Computed properties of CsRbAu2SSe (Amm2)

CsRbAu2SSe was derived from Cs2Cu2SSe (Amm2; itself a constructed crystal) by making a 1 + 1 superlattice of Cs and Rb (100) planes (on the ordered crystal's own axes), then replacing Cu by Au.

The geometry is from HSE06 (VASP, 520 eV cutoff) under symmetry constraints. Values from r2SCAN (VASP) and the machine-learned potential PET-MAD-S 1.6+D3(BJ) follow a separate relaxation.

Computing times, on virtual CPUs of a shared Intel Xeon server
Method | k-points | One run
HSE06 (VASP) | 3×3×3 | 4.8 min on 4 CPUs
r2SCAN (VASP) | 5×5×5 | 6.4 min on 2 CPUs
LAK (VASP) | 5×5×5 | 6.4 min on 2 CPUs
rMGGAC (VASP) | 5×5×5 | 4.4 min on 6 CPUs
HSEsol (VASP) | 3×3×3 | 2.5 min on 6 CPUs
PET-MAD-S 1.6+D3(BJ) | n/a | 1.4 s on 1 CPU
One run is the wall time to compute the 6-atom cell from scratch, at fixed geometry with those k-points, plus any analysis of its bands, orbitals and charges, which differs between methods. Semilocal runs correct the energies, forces and stresses of HSE06 (VASP) for a coarse k-mesh, and a single run's time leaves them out.

The formation energy's elemental references include the S8 molecule. The HSE06 k-mesh is coarse, which can put its gap about 0.05 eV off.

The crystal is orthorhombic (Amm2). Its primitive cell in POSCAR format:
CsRbAu2SSe
1.0
0 0 5.8089
5.2999 0 0
-2.65 7.5325 0
S Au Se Rb Cs
1 2 1 1 1
Direct
0.5 0.5169 0.0337
0.7499 0.6372 0.2743
0.2501 0.6372 0.2743
0 0.7682 0.5364
0 0.0008 0.0017
0.5 0.2889 0.5778

Property | HSE06 | r2SCAN | PET-MAD-S 1.6+D3(BJ)
Band gap (eV) | 2.31 | 1.68 | n/a
Formation energy (eV/atom) | −0.822 | −0.866 | −0.825
Volume per atom (Å³) | 38.65 | 37.42 | 35.45
Bulk modulus (GPa) | n/a | n/a | 17
Harmonic-mean electron mass (m_e) | 0.330 | 0.308 | n/a
Harmonic-mean hole mass (m_e) | 0.46 | n/a | n/a

In HSE06 the gap is nearly direct; the valence edge is mainly Au d; the conduction edge is mainly Au p. Local-orbital BLYP+D3 in the program SIESTA disagrees on the harmonic-mean hole mass, giving 1.31 m_e.

At 0 K, PET-MAD-S 1.6+D3(BJ) finds no imaginary vibration in a supercell of 48 atoms.